Relaxed structures: P-3m1 Ag2F(10-10) on P-43m Cu3TaS4(110)

5 cells of Ag2F(10-10) on 2 of Cu3TaS4(110), with [0001] along [001]; the film is strained by +3.8% and −4.7% in the plane and +1.4% along its normal. The learned potential PET-MAD placed the film on the substrate, for up to three pairs of terminations. DFT then relaxed up to 6 Å on each side of the interface, with the rest of the substrate held and the rest of the film rigid, and the same atoms of each slab alone.

The interface (50 Ag, 30 Cu, 25 F, 40 S and 10 Ta atoms), relaxed in r2SCAN+rVV10:
155
Lattice="5.4481 0 0 0 15.4094 0 0 0 46.08" pbc="T T F"
S 4.171 4.212 7.131
S 4.171 11.917 7.131
Cu 2.97 6 7.582
Cu 2.97 13.704 7.582
Ta 2.741 3.852 8.946
Ta 2.741 11.557 8.946
S 1.366 2.035 8.99
Cu 0.016 3.923 9.044
S 1.366 9.74 8.99
Cu 0.016 11.628 9.044
S 1.402 5.798 9.131
S 1.402 13.502 9.131
Cu 2.653 1.918 10.906
S 4.036 3.804 10.862
Cu 2.653 9.622 10.906
S 4.036 11.508 10.862
Cu 2.778 5.724 10.983
S 4.054 7.703 10.981
Cu 2.778 13.429 10.983
S 4.054 15.408 10.981
Cu 0 0 12.861
Ta 2.724 0 12.861
S 1.391 1.885 12.861
S 1.391 5.819 12.861
Cu 0 7.705 12.861
Ta 2.724 7.705 12.861
S 1.391 9.59 12.861
S 1.391 13.524 12.861
S 4.057 0 14.746
S 4.057 7.705 14.746
Cu 2.724 1.926 14.787
S 4.057 3.852 14.827
Cu 2.724 5.779 14.787
Cu 2.724 9.631 14.787
S 4.057 11.557 14.827
Cu 2.724 13.483 14.787
S 1.391 1.967 16.713
Cu 0 3.852 16.713
Ta 2.724 3.852 16.713
S 1.391 5.738 16.713
S 1.391 9.672 16.713
Cu 0 11.557 16.713
Ta 2.724 11.557 16.713
S 1.391 13.443 16.713
Cu 2.724 1.926 18.639
S 4.057 3.852 18.598
Cu 2.724 5.779 18.639
Cu 2.724 9.631 18.639
S 4.057 11.557 18.598
Cu 2.724 13.483 18.639
S 4.057 0 18.68
S 4.057 7.705 18.68
Cu 0 0 20.565
Ta 2.724 0 20.565
S 1.391 1.885 20.565
S 1.391 5.819 20.565
Cu 0 7.705 20.565
Ta 2.724 7.705 20.565
S 1.391 9.59 20.565
S 1.391 13.524 20.565
S 4.065 0.005 22.446
S 4.058 7.683 22.45
Cu 2.812 13.43 22.407
Cu 2.666 1.903 22.546
Cu 2.729 5.752 22.481
Cu 2.717 9.598 22.508
S 4.056 11.495 22.454
S 3.994 3.82 22.591
Cu 0.073 11.583 24.231
S 1.474 13.505 24.276
S 1.294 1.997 24.434
Cu 5.399 3.915 24.431
S 1.365 5.786 24.355
S 1.411 9.7 24.439
Ta 2.779 11.57 24.397
Ta 2.654 3.867 24.476
Cu 3.11 13.916 25.802
F 4.153 7.388 25.968
S 4.222 11.79 26.125
S 3.984 4.031 26.325
Cu 2.744 6.062 26.257
F 4.573 15.074 26.314
Ag 1.695 0.856 26.713
Ag 0.72 7.577 26.966
Ag 1.277 10.692 27.001
Ag 0.878 13.689 27.158
Ag 0.771 4.764 27.353
F 0.165 2.382 27.9
F 4.91 9.382 27.905
Ag 3.113 7.977 28.258
Ag 3.212 14.42 28.521
Ag 3.47 1.852 28.629
F 4.731 12.783 28.604
Ag 3.237 4.999 28.703
Ag 3.335 10.942 28.759
Ag 1.15 0.382 29.456
Ag 1.181 6.539 29.565
Ag 1.172 9.49 29.617
Ag 1.301 3.289 29.72
Ag 1.309 12.534 29.665
F 4.974 4.931 30.28
F 4.861 7.896 30.301
F 5.006 1.854 30.575
F 4.972 10.966 30.631
F 5.074 14.392 30.564
Ag 3.317 0.31 31.273
Ag 3.33 6.46 31.329
Ag 3.332 9.446 31.318
Ag 3.465 12.707 31.287
Ag 3.399 3.404 31.363
Ag 1.281 1.817 32.243
Ag 1.26 4.923 32.166
Ag 1.215 7.992 32.18
Ag 1.329 11.117 32.196
Ag 1.291 14.149 32.198
F 5.058 0.306 33.091
F 5.058 3.388 33.091
F 5.058 6.47 33.091
F 5.058 9.552 33.091
F 5.058 12.634 33.091
Ag 3.396 1.811 33.965
Ag 3.396 4.893 33.965
Ag 3.396 7.975 33.965
Ag 3.396 11.057 33.965
Ag 3.396 14.139 33.965
Ag 1.274 0.276 34.822
Ag 1.274 3.358 34.822
Ag 1.274 6.44 34.822
Ag 1.274 9.522 34.822
Ag 1.274 12.604 34.822
F 5.24 1.812 35.88
F 5.24 4.894 35.88
F 5.24 7.976 35.88
F 5.24 11.058 35.88
F 5.24 14.139 35.88
Ag 3.456 0.272 36.465
Ag 3.456 3.354 36.465
Ag 3.456 6.436 36.465
Ag 3.456 9.518 36.465
Ag 3.456 12.6 36.465
Ag 1.514 1.811 37.686
Ag 1.514 4.893 37.686
Ag 1.514 7.975 37.686
Ag 1.514 11.057 37.686
Ag 1.514 14.139 37.686
Ag 3.975 1.816 38.766
Ag 3.975 4.898 38.766
Ag 3.975 7.98 38.766
Ag 3.975 11.062 38.766
Ag 3.975 14.144 38.766
F 0.246 0.269 38.973
F 0.246 3.35 38.973
F 0.246 6.432 38.973
F 0.246 9.514 38.973
F 0.246 12.596 38.973

The strained slab of P-3m1 Ag2F(10-10) alone (50 Ag and 25 F atoms), relaxed in r2SCAN+rVV10:
75
Lattice="5.4481 0 0 0 15.4094 0 0 0 25.6" pbc="T T F"
F 4.396 0.314 6.902
F 4.396 3.396 6.902
F 4.396 6.477 6.902
F 4.396 9.559 6.902
F 4.396 12.641 6.902
Ag 0.672 1.854 7.136
Ag 0.672 4.936 7.136
Ag 0.672 8.018 7.136
Ag 0.672 11.1 7.136
Ag 0.672 14.182 7.136
Ag 3.148 1.855 8.21
Ag 3.148 4.937 8.21
Ag 3.148 8.019 8.21
Ag 3.148 11.101 8.21
Ag 3.148 14.182 8.21
Ag 1.19 0.313 9.407
Ag 1.19 3.395 9.407
Ag 1.19 6.477 9.407
Ag 1.19 9.559 9.407
Ag 1.19 12.641 9.407
F 4.859 1.85 10.042
F 4.859 4.932 10.042
F 4.859 8.014 10.042
F 4.859 11.095 10.042
F 4.859 14.177 10.042
Ag 3.348 0.309 11.063
Ag 3.348 3.391 11.063
Ag 3.348 6.473 11.063
Ag 3.348 9.555 11.063
Ag 3.348 12.636 11.063
Ag 1.242 1.855 11.91
Ag 1.242 4.937 11.91
Ag 1.242 8.019 11.91
Ag 1.242 11.101 11.91
Ag 1.242 14.182 11.91
F 5.049 0.325 12.813
F 5.049 3.407 12.813
F 5.049 6.489 12.813
F 5.049 9.571 12.813
F 5.049 12.653 12.813
Ag 3.387 1.831 13.687
Ag 3.387 4.912 13.687
Ag 3.387 7.994 13.687
Ag 3.387 11.076 13.687
Ag 3.387 14.158 13.687
Ag 1.265 0.295 14.545
Ag 1.265 3.377 14.545
Ag 1.265 6.459 14.545
Ag 1.265 9.541 14.545
Ag 1.265 12.623 14.545
F 5.231 1.831 15.603
F 5.231 4.913 15.603
F 5.231 7.995 15.603
F 5.231 11.077 15.603
F 5.231 14.159 15.603
Ag 3.447 0.291 16.187
Ag 3.447 3.373 16.187
Ag 3.447 6.455 16.187
Ag 3.447 9.537 16.187
Ag 3.447 12.619 16.187
Ag 1.505 1.831 17.408
Ag 1.505 4.912 17.408
Ag 1.505 7.994 17.408
Ag 1.505 11.076 17.408
Ag 1.505 14.158 17.408
Ag 3.966 1.835 18.488
Ag 3.966 4.917 18.488
Ag 3.966 7.999 18.488
Ag 3.966 11.081 18.488
Ag 3.966 14.163 18.488
F 0.237 0.288 18.696
F 0.237 3.37 18.696
F 0.237 6.452 18.696
F 0.237 9.533 18.696
F 0.237 12.615 18.696
